Relaxed structures from a DFT study of an O vacancy near the interface of amorphous HfO2 on amorphous InGaZnO4

They can include metastable forms and reference structures, such as a clean host or a free molecule. Learned potentials proposed many of the starting structures, and made any amorphous part.

A periodic cell (Ga20Hf40In20O159Zn20, charge +2), relaxed in HSE06:
259
Lattice="11 0 0 0 11 0 0 0 26.3517" pbc="T T T"
O 7.889 1.045 0.008
O 6.107 8.418 0.07
In 1.74 9.347 0.256
O 4.425 5.742 0.449
O 5.199 0.091 0.46
Ga 0.917 4.37 0.732
O 3.467 8.312 0.673
In 9.481 2.211 0.874
O 10.426 5.644 0.914
Zn 5.266 2.031 1
O 0.224 8.024 1.126
O 7.687 9.803 1.502
Zn 7.036 7.568 1.598
O 7.232 5.477 1.71
In 4.851 9.608 1.831
In 9.738 9.617 1.873
O 0.779 10.343 1.858
In 1.921 1.081 1.951
O 0.896 2.927 2.042
O 1.893 5.442 1.957
Zn 7.3 0.605 2.074
O 3.709 2.176 2.21
In 3.67 6.646 2.206
O 6.685 2.456 2.325
Ga 9.039 5.553 2.267
O 8.841 7.505 2.314
Ga 0.681 6.809 2.462
O 9.283 0.903 2.629
O 9.287 3.699 2.638
O 5.395 7.796 2.753
O 3.232 10.483 2.841
Zn 2.962 3.805 2.884
Zn 6.205 4.239 2.856
O 2.008 7.871 3.13
O 4.535 4.934 3.447
O 5.893 10.884 3.406
O 10.505 5.971 3.646
Ga 1.647 9.656 3.577
Zn 4.275 0.967 3.722
Zn 8.19 2.503 3.838
In 0.15 3.899 3.808
O 10.358 9.353 3.931
O 1.248 0.665 4.096
O 7.721 6.035 4.501
In 9.165 7.658 4.514
In 10.226 0.429 4.594
O 2.043 4.08 4.591
In 5.859 7.22 4.7
O 3.758 6.923 4.945
Ga 6.877 10.421 4.862
O 6.815 3.306 5.038
O 7.324 8.69 4.983
O 8.216 0.709 5.237
O 10.231 2.679 5.182
O 3.788 1.735 5.41
O 2.117 9.514 5.434
In 3.695 4.909 5.505
Ga 7.308 4.865 5.856
In 2.055 0.668 6.073
Zn 5.48 2.203 6.068
Ga 3.069 8.106 6.12
O 5.694 5.676 6.285
O 6.044 0.141 6.355
O 9.957 7.568 6.457
O 10.996 10.796 6.499
Zn 0.428 8.858 6.718
O 4.781 8.584 6.756
Ga 10.645 3.103 6.926
Ga 7.785 1.026 7.091
O 0.125 4.817 7.343
O 8.384 4.936 7.349
O 1.861 7.516 7.354
O 3.35 4.547 7.528
Ga 9.81 6.133 7.546
Ga 4.928 10.241 7.515
O 1.015 1.967 7.589
O 6.496 2.279 7.739
Zn 5.644 7.066 7.674
O 3.204 10.874 7.746
O 9.228 2.21 7.768
Zn 1.784 5.684 7.973
O 8.508 10.678 8.12
In 10.439 0.458 8.442
O 7.259 7.33 8.657
In 7.778 3.551 8.893
O 0.668 9.649 8.858
Zn 2.179 2.36 9.01
O 5.811 10.492 9.088
Ga 4.304 4.639 9.163
O 4.58 6.555 9.21
In 7.624 9.227 9.242
O 10.384 6.688 9.278
Ga 2.431 10.135 9.264
Zn 5.563 1.487 9.486
O 3.97 2.799 9.591
O 6.118 4.546 9.936
O 2.457 5.566 9.965
Ga 10.98 8.346 9.985
O 3.662 9.036 10.048
O 2.116 0.594 10.313
O 9.265 4.015 10.276
O 7.243 2.098 10.366
O 10.123 1.011 10.48
In 6.358 6.634 10.524
Ga 3.249 7.248 10.491
O 9.367 9.042 10.514
O 1.352 3.002 10.729
Ga 9.682 5.733 10.716
O 1.439 7.929 11.059
O 6.535 8.807 11.059
Ga 5.003 9.918 11.105
O 5.003 0.766 11.298
Ga 1.791 4.658 11.409
In 8.262 0.706 11.454
In 10.455 2.905 11.541
O 8.218 6.443 11.454
Zn 0.713 0.315 11.619
In 3.342 1.941 11.585
O 4.558 6.734 11.842
Zn 6.649 3.278 11.87
O 0.03 5.148 11.882
O 3.325 4.001 12.197
In 8.607 8.326 12.386
O 0.235 9.861 12.666
O 4.37 9.527 12.824
Ga 4.395 5.271 12.921
Ga 1.047 8.246 12.929
O 8.199 10.357 12.931
O 7.526 1.941 13.022
O 10.617 1.544 13.095
O 2.446 1.036 13.24
O 5.955 4.358 13.266
O 10.406 7.388 13.299
O 2.08 6.614 13.38
O 0.969 3.797 13.74
Zn 5.592 8.408 13.668
O 7.286 7.725 13.816
Zn 9.989 10.676 13.872
Hf 0.318 5.653 14.04
Zn 3.21 10.37 14.047
Hf 1.189 2.01 14.505
Hf 7.144 0.954 14.7
O 1.886 8.797 14.656
O 4.127 5.466 14.784
O 9.608 5.425 15.078
Zn 8.086 6.729 15.146
O 5.431 2.197 15.203
Hf 3.005 7.151 15.255
Hf 5.571 4.195 15.407
O 4.753 8.143 15.438
O 8.664 10.812 15.401
O 0.362 0.166 15.514
O 5.805 10.742 15.739
O 8.203 2.307 15.791
O 1.354 5.945 15.829
O 2.626 2.509 15.911
O 7.201 5.141 15.971
O 3.054 10.739 15.966
O 10.877 2.627 16.051
Hf 9.102 4.028 16.4
Hf 9.737 0.998 16.578
Hf 4.345 1.152 16.608
Hf 1.343 9.7 16.602
O 7.63 7.786 16.793
Hf 5.954 9.042 16.954
O 10.725 8.128 17.129
O 2.472 7.873 17.153
O 5.215 4.211 17.382
Hf 1.621 3.249 17.55
O 10.859 4.493 17.537
Hf 0.808 6.525 17.734
O 10.057 10.54 17.945
O 5.769 1.445 18.028
O 8.338 4.581 18.122
O 5.205 7.445 18.05
Hf 6.713 5.958 18.184
Hf 8.961 8.639 18.214
O 9.293 2.086 18.28
O 3.315 2.155 18.301
O 7.356 9.923 18.297
O 1.963 10.304 18.337
O 4.766 10.024 18.398
O 2.12 5.022 18.605
O 0.82 2.018 18.857
Hf 3.542 8.456 19.041
Hf 5.115 3.148 19.182
O 8.082 7.068 19.219
Hf 9.921 3.868 19.388
O 10.636 5.98 19.432
O 1.639 7.604 19.564
Hf 6.237 0.212 19.677
Hf 9.825 0.625 19.672
Hf 2.503 0.76 19.75
O 5.849 5.135 19.755
O 10.001 8.644 19.993
O 6.769 2.392 20.164
O 4.492 1.221 20.37
Hf 1.472 5.678 20.519
O 8.69 4.752 20.645
O 2.953 9.84 20.569
O 8.184 10.986 20.592
O 0.508 0.11 20.672
O 4.238 7.532 20.671
O 4.074 3.808 20.822
O 0.487 4.01 20.845
O 9.67 2.275 20.854
Hf 9.287 6.696 20.968
Hf 0.739 9.044 21.079
O 2.245 1.936 21.428
O 5.99 9.947 21.404
Hf 7.486 3.494 21.698
Hf 4.702 5.669 21.657
O 0.248 6.976 21.785
O 7.88 7.837 21.828
Hf 0.39 2.245 21.975
O 2.603 5.927 22.101
Hf 4.105 2.296 22.347
O 6.559 5.192 22.31
Hf 4.178 9.189 22.274
Hf 7.903 9.777 22.32
O 10.123 9.522 22.52
O 2.094 8.673 22.587
O 4.029 0.177 22.834
O 6.139 2.381 22.85
O 9.024 5.773 22.924
O 5.117 7.391 23.092
O 4.194 4.259 23.244
O 8.633 2.999 23.289
O 0.623 0.816 23.487
Hf 1.552 6.986 23.542
O 0.387 3.397 23.587
Hf 7.276 6.75 23.568
O 8.536 0.131 23.893
O 7.306 8.793 24.059
O 3.247 2.069 24.283
Hf 9.69 4.447 24.391
Hf 10.38 10.427 24.365
O 3.962 9.246 24.496
O 6.125 0.311 24.558
Hf 7.248 2.043 24.605
O 0.117 6.026 24.653
O 2.986 6.338 24.743
Hf 4.127 0.222 24.871
O 5.915 5.85 24.885
O 0.642 8.631 24.894
Hf 1.213 2.046 25.063
Hf 4.037 4.378 25.211
O 8.495 6.334 25.313
Hf 4.611 7.432 25.348
O 5.581 3.045 25.7
O 8.27 3.596 25.682
Hf 7.29 10.037 25.763
O 10.772 0.801 25.912
Hf 10.166 7.295 25.897
O 9.312 9.261 25.857
O 10.767 3.353 25.983
O 2.293 3.69 26.01
O 2.388 0.395 26.13
Zn 6.962 4.941 26.242

A periodic cell (Ga20Hf40In20O159Zn20, charge +1, net moment 1 μB), relaxed in HSE06:
259
Lattice="11 0 0 0 11 0 0 0 26.3517" pbc="T T T"
O 7.923 1.06 0.046
O 6.082 8.413 0.082
In 1.729 9.337 0.237
O 4.364 5.742 0.434
O 5.207 0.091 0.479
Ga 0.871 4.344 0.722
O 3.444 8.299 0.668
In 9.572 2.134 0.921
O 10.393 5.612 0.862
Zn 5.249 2.031 1.016
O 0.208 7.985 1.117
O 7.679 9.786 1.504
Zn 7.001 7.499 1.573
O 7.203 5.424 1.684
In 4.852 9.577 1.819
In 1.901 1.044 1.934
In 9.718 9.55 1.873
O 0.759 10.303 1.852
O 0.785 2.85 1.993
O 1.854 5.386 1.968
Zn 7.289 0.589 2.07
O 3.666 2.152 2.207
Ga 9.017 5.513 2.217
In 3.646 6.621 2.207
O 8.801 7.454 2.305
O 6.64 2.412 2.377
Ga 0.662 6.779 2.457
O 9.255 3.666 2.631
O 9.274 0.86 2.661
O 5.379 7.758 2.753
O 3.219 10.45 2.824
Zn 2.956 3.788 2.872
Zn 6.225 4.21 2.915
O 1.994 7.833 3.116
O 4.523 4.892 3.439
O 5.874 10.839 3.401
O 10.479 5.93 3.619
Ga 1.643 9.622 3.567
Zn 4.263 0.934 3.711
In 0.12 3.855 3.794
Zn 8.177 2.455 3.86
O 10.33 9.289 3.925
O 1.228 0.614 4.096
O 7.696 5.986 4.524
In 9.142 7.597 4.517
In 10.204 0.365 4.598
O 2.013 4.037 4.564
In 5.838 7.191 4.71
O 3.733 6.868 4.911
Ga 6.855 10.38 4.858
O 6.788 3.287 5.036
O 7.313 8.652 4.978
O 8.189 0.673 5.24
O 10.209 2.638 5.179
O 3.765 1.696 5.397
O 2.098 9.453 5.417
In 3.679 4.859 5.487
Ga 7.283 4.824 5.892
In 2.042 0.615 6.074
Zn 5.446 2.171 6.077
Ga 3.046 8.042 6.097
O 5.996 0.095 6.34
O 5.671 5.648 6.287
O 9.934 7.487 6.467
O 10.976 10.717 6.485
O 4.77 8.511 6.722
Zn 0.411 8.773 6.746
Ga 10.638 3.031 6.93
Ga 7.735 0.974 7.095
O 1.85 7.415 7.321
O 0.082 4.747 7.393
O 8.342 4.891 7.402
O 3.343 4.472 7.488
Ga 4.887 10.17 7.491
O 1.009 1.904 7.567
Ga 9.778 6.076 7.587
O 6.48 2.253 7.722
Zn 5.604 7.008 7.695
O 3.146 10.744 7.718
O 9.203 2.155 7.767
Zn 1.776 5.584 7.959
O 8.449 10.577 8.06
In 10.393 0.348 8.403
O 7.195 7.304 8.723
O 0.613 9.498 8.827
In 7.828 3.462 8.937
Zn 2.057 2.227 9.112
O 5.749 10.439 9.066
Ga 4.252 4.557 9.153
O 4.504 6.462 9.185
O 10.245 6.622 9.345
In 7.557 9.218 9.293
Ga 2.373 10.017 9.259
Zn 5.48 1.407 9.472
O 3.927 2.738 9.587
O 6.107 4.511 9.948
O 2.384 5.424 9.955
Ga 10.911 8.286 10.046
O 3.631 8.94 10.036
O 2.128 0.481 10.283
O 7.151 1.992 10.307
O 10.075 0.823 10.36
In 6.28 6.62 10.54
Ga 3.154 7.15 10.464
O 9.064 3.926 10.618
O 9.287 8.948 10.593
Ga 9.622 5.651 10.803
O 1.309 2.752 10.867
O 1.403 7.881 11.065
O 6.474 8.779 11.096
Ga 4.913 9.857 11.143
O 4.96 0.703 11.319
In 8.353 0.769 11.396
Ga 1.63 4.45 11.358
Zn 0.603 0.626 11.549
In 3.307 1.899 11.585
Zn 6.657 3.358 11.676
O 8.151 6.379 11.658
O 4.476 6.712 11.783
O 0.07 5.301 11.917
O 3.207 3.98 12.281
In 8.614 8.448 12.518
O 0.29 9.956 12.575
In 9.731 3.325 12.699
O 7.783 2.189 12.946
Ga 4.259 5.304 12.908
Ga 1.081 8.346 12.935
O 4.298 9.472 12.87
O 8.06 10.52 12.975
O 5.988 4.54 13.06
O 10.632 1.519 13.174
O 2.528 1.05 13.309
O 10.428 7.484 13.352
Zn 7.539 5.846 13.539
O 2.137 6.729 13.456
Zn 5.624 8.494 13.723
O 0.785 3.832 13.798
O 7.272 7.703 13.854
Zn 10.161 10.677 13.914
Hf 0.416 5.783 14.081
Zn 3.215 10.384 14.136
Hf 1.281 2.025 14.527
Hf 7.32 0.926 14.616
O 1.874 8.855 14.738
O 4.312 5.584 14.757
O 5.533 2.261 15.105
O 7.565 4.893 15.245
Hf 5.716 4.226 15.338
Hf 3.089 7.241 15.328
O 8.821 10.79 15.368
O 0.519 0.243 15.506
O 4.803 8.28 15.501
O 8.355 2.277 15.718
O 10.198 5.779 15.713
O 5.978 10.832 15.733
O 1.693 5.764 15.802
O 2.735 2.577 15.877
O 10.969 2.671 16.061
O 3.174 10.794 16.052
Hf 9.197 4.131 16.276
Hf 9.851 1.04 16.573
Hf 4.46 1.224 16.562
Hf 1.305 9.716 16.712
O 7.541 7.771 16.955
Hf 6.023 9.107 16.997
O 10.767 8.17 17.069
O 2.421 7.894 17.176
O 5.567 4.428 17.3
Hf 0.575 6.35 17.4
Hf 1.72 3.281 17.54
O 10.878 4.331 17.691
O 10.342 10.524 17.817
O 8.305 4.637 17.923
O 5.861 1.54 18.024
O 5.167 7.535 18.078
Hf 9.023 8.656 18.148
Hf 6.734 6.15 18.245
O 9.3 1.924 18.324
O 3.47 2.307 18.273
O 7.559 10.075 18.269
O 2.136 10.281 18.39
O 2.083 5.147 18.527
O 4.914 10.084 18.491
O 0.997 1.95 18.764
Hf 3.521 8.549 19.054
Hf 5.242 3.259 19.163
Hf 9.835 3.702 19.347
O 10.588 6.186 19.315
O 8.135 7.182 19.312
Hf 6.289 0.276 19.691
Hf 9.854 0.378 19.685
Hf 2.59 0.827 19.735
O 1.675 7.788 19.725
O 5.796 5.311 19.759
O 10.002 9.096 19.928
O 6.836 2.543 20.196
O 4.578 1.287 20.375
Hf 1.376 5.794 20.353
O 8.623 4.728 20.506
O 3.015 9.94 20.636
O 8.144 0.065 20.689
O 0.611 0.175 20.693
O 0.397 4.062 20.725
O 4.248 7.625 20.702
O 9.766 2.146 20.785
O 4.179 3.827 20.803
Hf 9.268 6.609 20.966
Hf 0.806 9.115 21.079
O 2.302 2.027 21.4
O 6.013 9.953 21.428
Hf 4.649 5.735 21.619
Hf 7.505 3.595 21.792
O 0.157 7.044 21.753
Hf 0.426 2.264 21.917
O 7.977 7.827 21.89
O 2.526 5.919 21.978
Hf 4.146 2.346 22.342
O 6.499 5.252 22.301
Hf 4.211 9.232 22.278
Hf 7.923 9.786 22.338
O 10.107 9.588 22.54
O 2.106 8.679 22.613
O 8.927 5.581 22.843
O 4.056 0.238 22.852
O 6.174 2.445 22.904
O 5.104 7.407 23.111
O 8.728 2.901 23.249
O 4.152 4.297 23.221
O 0.627 0.837 23.469
Hf 1.544 6.957 23.458
O 0.424 3.415 23.551
Hf 7.242 6.756 23.582
O 8.524 0.142 23.95
O 7.263 8.81 24.069
O 3.273 2.125 24.309
Hf 9.697 4.419 24.364
Hf 10.398 10.433 24.368
O 3.978 9.282 24.512
O 6.133 0.334 24.589
Hf 7.344 1.994 24.583
O 0.089 6.033 24.579
O 2.962 6.344 24.693
Hf 4.139 0.252 24.882
O 5.896 5.86 24.903
O 0.626 8.641 24.885
Hf 1.218 2.059 25.031
Hf 3.997 4.365 25.189
O 8.505 6.385 25.23
Hf 4.58 7.432 25.337
O 8.228 3.627 25.584
O 5.558 3.097 25.764
Hf 7.285 10.03 25.774
O 10.807 0.79 25.921
O 10.733 3.323 25.945
Hf 10.168 7.294 25.853
O 9.307 9.258 25.858
O 2.252 3.703 26.008
O 2.392 0.395 26.125
Zn 6.828 4.806 26.252

A periodic cell (Ga20Hf40In20O159Zn20), relaxed in HSE06:
259
Lattice="11 0 0 0 11 0 0 0 26.3517" pbc="T T T"
O 7.902 1.045 0.013
O 6.101 8.403 0.075
In 1.743 9.33 0.245
O 4.401 5.734 0.442
O 5.204 0.075 0.453
Ga 0.9 4.351 0.724
O 3.463 8.293 0.666
In 9.511 2.183 0.884
O 10.412 5.622 0.89
Zn 5.269 2.02 1.005
O 0.216 7.999 1.113
O 7.676 9.791 1.498
Zn 7.013 7.514 1.597
O 7.213 5.43 1.714
In 4.855 9.58 1.821
O 0.766 10.315 1.836
In 1.902 1.052 1.941
In 9.723 9.587 1.867
O 0.844 2.883 2.011
O 1.878 5.407 1.952
Zn 7.305 0.593 2.077
O 3.688 2.141 2.191
Ga 9.027 5.523 2.239
In 3.669 6.611 2.234
O 6.684 2.426 2.327
O 8.823 7.471 2.294
Ga 0.667 6.779 2.445
O 9.297 0.857 2.618
O 9.272 3.668 2.631
O 5.393 7.771 2.763
O 3.218 10.448 2.816
Zn 2.958 3.77 2.874
Zn 6.231 4.201 2.946
O 1.992 7.844 3.097
O 4.516 4.876 3.431
O 5.875 10.857 3.382
O 10.488 5.938 3.623
Ga 1.631 9.624 3.563
Zn 4.253 0.927 3.715
In 0.131 3.863 3.804
Zn 8.194 2.47 3.87
O 10.346 9.305 3.91
O 1.238 0.62 4.087
O 7.701 6.017 4.53
In 9.157 7.614 4.52
In 10.212 0.38 4.591
O 2.022 4.043 4.562
In 5.843 7.232 4.742
Ga 6.86 10.408 4.844
O 3.73 6.868 4.866
O 7.335 8.686 4.945
O 6.771 3.322 4.989
O 8.188 0.71 5.205
O 10.211 2.634 5.17
O 3.758 1.696 5.391
O 2.095 9.449 5.401
In 3.67 4.873 5.503
Ga 7.275 4.842 5.888
In 2.044 0.602 6.085
Zn 5.433 2.182 6.079
Ga 3.039 8.031 6.069
O 5.988 0.107 6.312
O 5.659 5.662 6.272
O 9.939 7.486 6.462
O 10.979 10.717 6.464
O 4.782 8.498 6.663
Zn 0.423 8.764 6.753
Ga 10.648 3.019 6.931
Ga 7.752 0.997 7.083
O 1.857 7.383 7.285
O 0.089 4.741 7.353
O 8.338 4.888 7.386
O 3.341 4.488 7.499
Ga 4.893 10.155 7.46
O 1.023 1.897 7.557
Ga 9.782 6.064 7.58
O 6.502 2.277 7.679
Zn 5.548 6.993 7.715
O 3.146 10.689 7.7
O 9.214 2.154 7.762
Zn 1.765 5.574 8.013
O 8.456 10.57 7.998
In 10.398 0.316 8.398
O 7.154 7.329 8.681
O 0.632 9.466 8.776
In 7.816 3.472 8.943
O 5.763 10.426 9.022
Zn 2.06 2.191 9.122
Ga 4.206 4.536 9.21
O 4.487 6.449 9.216
O 10.262 6.569 9.326
In 7.564 9.226 9.264
Ga 2.384 9.98 9.273
Zn 5.495 1.375 9.475
O 3.941 2.682 9.526
O 6.066 4.498 9.96
O 2.37 5.386 9.995
Ga 10.905 8.237 9.983
O 3.654 8.907 10.041
O 2.151 0.457 10.267
O 10.124 0.852 10.329
O 7.153 1.97 10.282
In 6.31 6.605 10.54
Ga 3.154 7.114 10.506
O 9.33 9.022 10.501
O 8.89 3.939 10.691
Ga 9.591 5.607 10.839
O 1.353 2.71 10.896
O 1.401 7.922 11.028
O 6.5 8.801 11.103
Ga 4.916 9.827 11.155
O 4.973 0.657 11.313
In 8.432 0.863 11.404
Ga 1.606 4.402 11.481
O 8.166 6.517 11.505
Zn 0.62 0.757 11.556
In 3.361 1.89 11.565
Zn 6.714 3.432 11.656
O 4.511 6.705 11.826
O 0.095 5.393 11.885
O 3.341 3.968 12.106
In 8.539 8.426 12.374
O 0.433 10.08 12.629
Ga 4.359 5.226 12.877
Ga 1.044 8.383 12.889
O 4.29 9.439 12.875
O 8.2 10.535 12.943
O 7.658 2.113 12.972
In 9.368 3.471 13.182
O 5.96 4.356 13.175
O 2.566 1.113 13.332
O 10.588 1.631 13.255
O 10.386 7.575 13.339
O 2.046 6.771 13.432
O 1.162 3.962 13.705
Zn 5.606 8.452 13.737
Zn 10.116 10.718 13.847
O 7.347 7.917 13.937
Hf 0.305 5.789 14.014
Zn 3.175 10.405 14.068
Hf 1.262 2.146 14.436
Hf 7.288 0.915 14.633
O 4.211 5.521 14.741
O 1.895 8.871 14.74
O 5.561 2.24 15.156
Zn 8.255 6.89 15.182
Hf 5.71 4.244 15.283
Hf 3.036 7.182 15.252
O 8.806 10.823 15.401
O 4.787 8.185 15.503
O 0.503 0.261 15.595
O 7.414 5.112 15.647
O 9.93 5.91 15.567
O 8.346 2.322 15.705
O 5.94 10.789 15.725
O 1.51 5.888 15.83
O 2.719 2.56 15.908
O 10.985 2.733 16.029
O 3.191 10.762 16.027
Hf 9.206 4.164 16.3
Hf 4.421 1.242 16.544
Hf 9.851 1.073 16.561
Hf 1.398 9.745 16.612
O 7.62 7.797 16.851
Hf 5.98 9.093 16.972
O 10.79 8.231 17.15
O 2.491 7.872 17.174
O 5.445 4.329 17.339
Hf 1.686 3.292 17.522
O 10.917 4.478 17.593
Hf 0.78 6.525 17.618
O 10.092 10.592 17.949
O 5.813 1.488 18.021
O 8.354 4.641 18.016
O 5.218 7.494 18.081
Hf 6.714 6.032 18.208
Hf 9.008 8.69 18.213
O 9.342 2.112 18.284
O 3.409 2.255 18.292
O 7.414 9.977 18.305
O 2.071 10.283 18.375
O 4.838 10.045 18.466
O 2.15 5.107 18.593
O 0.928 1.982 18.784
Hf 3.535 8.504 19.035
Hf 5.186 3.213 19.139
O 8.106 7.128 19.243
Hf 9.896 3.901 19.345
O 10.624 6.046 19.395
O 1.633 7.685 19.599
Hf 6.251 0.236 19.671
Hf 9.823 0.635 19.673
Hf 2.546 0.804 19.717
O 5.842 5.233 19.769
O 10.001 8.724 20.006
O 6.805 2.466 20.158
O 4.529 1.244 20.37
Hf 1.453 5.737 20.456
O 8.181 0.032 20.623
O 8.659 4.797 20.59
O 2.963 9.882 20.607
O 0.523 0.153 20.666
O 4.23 7.576 20.687
O 9.69 2.31 20.834
O 4.147 3.816 20.806
O 0.49 4.038 20.778
Hf 9.291 6.728 20.949
Hf 0.78 9.081 21.056
O 2.273 1.974 21.413
O 6.004 9.96 21.417
Hf 4.697 5.696 21.642
Hf 7.518 3.533 21.709
O 0.235 7.012 21.778
O 7.892 7.848 21.849
Hf 0.412 2.285 21.942
O 2.589 5.926 22.059
Hf 4.136 2.313 22.327
O 6.551 5.206 22.315
Hf 4.19 9.204 22.267
Hf 7.91 9.793 22.324
O 10.11 9.553 22.53
O 2.098 8.685 22.598
O 4.04 0.199 22.836
O 6.169 2.401 22.854
O 9.009 5.739 22.899
O 5.122 7.393 23.097
O 4.188 4.27 23.229
O 8.675 2.982 23.277
O 0.617 0.839 23.468
Hf 1.551 6.982 23.506
O 0.411 3.424 23.565
Hf 7.273 6.751 23.572
O 8.533 0.158 23.906
O 7.303 8.805 24.067
O 3.266 2.093 24.287
Hf 9.688 4.456 24.384
Hf 10.386 10.438 24.357
O 3.975 9.254 24.498
O 6.129 0.323 24.561
Hf 7.294 2.025 24.586
O 0.116 6.037 24.633
O 2.982 6.334 24.718
Hf 4.131 0.231 24.867
O 5.916 5.85 24.894
O 0.635 8.641 24.886
Hf 1.217 2.053 25.041
Hf 4.022 4.367 25.195
O 8.501 6.341 25.289
Hf 4.602 7.422 25.346
O 5.583 3.066 25.723
O 8.259 3.603 25.654
Hf 7.28 10.035 25.77
O 10.786 0.806 25.906
Hf 10.162 7.3 25.878
O 9.31 9.268 25.853
O 10.757 3.343 25.956
O 2.28 3.69 26.003
O 2.386 0.388 26.111
Zn 6.882 4.855 26.263
